Relaxed point defects in Hf2InN (P63/mmc)

Each is one defect in a periodic cell, named by the atoms that it adds and removes. Nearby atoms may have rearranged, and its site needn't be the most stable one. Unless it was free, the lattice is the bulk crystal's, which may come from another functional.

One interstitial N atom (Hf36In18N19), relaxed in r2SCAN with the lattice free:
73
Lattice="4.8526 8.4049 0 4.8525 -8.4049 0 0 0 -14.9178" pbc="T T T"
N 4.869 2.807 -14.9
N 8.074 2.807 -14.9
N 6.472 5.582 -14.9
Hf 4.859 -4.666 -13.669
Hf 3.245 -1.87 -13.669
Hf 6.472 -1.871 -13.676
Hf 1.619 0.93 -13.666
Hf 4.858 0.922 -13.669
Hf 8.085 0.922 -13.669
Hf 3.231 3.739 -13.669
Hf 6.472 3.732 -13.667
Hf 4.845 6.535 -13.669
In 4.852 -6.539 -11.222
In 3.239 -3.738 -11.225
In 6.472 -3.733 -11.219
In 1.619 -0.94 -11.222
In 4.859 -0.94 -11.219
In 8.084 -0.94 -11.219
In 3.239 1.865 -11.222
In 6.472 1.862 -11.225
In 4.852 4.667 -11.225
Hf 4.842 -4.66 -8.77
Hf 3.241 -1.888 -8.77
Hf 6.472 -1.871 -8.762
Hf 1.619 0.93 -8.801
Hf 4.871 0.935 -8.77
Hf 8.072 0.935 -8.77
Hf 3.249 3.744 -8.77
Hf 6.472 3.732 -8.784
Hf 4.849 6.517 -8.77
N 4.85 -2.808 -7.513
N 3.239 -0.005 -7.523
N 6.472 0.001 -7.513
N 1.619 2.8 -7.523
N 4.875 2.811 -7.524
N 8.068 2.811 -7.524
N 3.241 5.597 -7.513
N 6.472 5.575 -7.524
N 4.852 8.4 -7.523
Hf 4.877 -6.554 -6.27
Hf 3.227 -3.744 -6.257
Hf 6.472 -3.719 -6.263
Hf 1.619 -0.91 -6.27
Hf 4.871 -0.947 -6.263
Hf 8.072 -0.947 -6.263
Hf 3.213 1.851 -6.27
Hf 6.472 1.875 -6.257
Hf 4.863 4.66 -6.257
N 1.619 0.93 -5.353
In 4.844 -4.66 -3.75
In 3.242 -1.886 -3.75
In 4.87 0.933 -3.75
In 8.073 0.933 -3.75
In 3.247 3.745 -3.75
In 6.472 3.732 -3.751
In 4.848 6.518 -3.75
In 6.472 -1.871 -3.749
In 1.619 0.93 -3.329
Hf 6.472 -3.752 -1.275
Hf 3.236 -3.739 -1.265
Hf 4.843 -0.931 -1.275
Hf 8.101 -0.931 -1.275
Hf 6.472 1.865 -1.265
Hf 4.855 4.665 -1.265
Hf 4.809 -6.515 -1.225
Hf 1.619 -0.989 -1.225
Hf 3.282 1.89 -1.225
N 4.858 -2.803 -0.016
N 8.085 -2.803 -0.016
N 0.001 -0.003 -0.001
N 3.237 -0.003 -0.001
N 6.472 -0.008 -0.016
N 1.619 2.798 -0.001
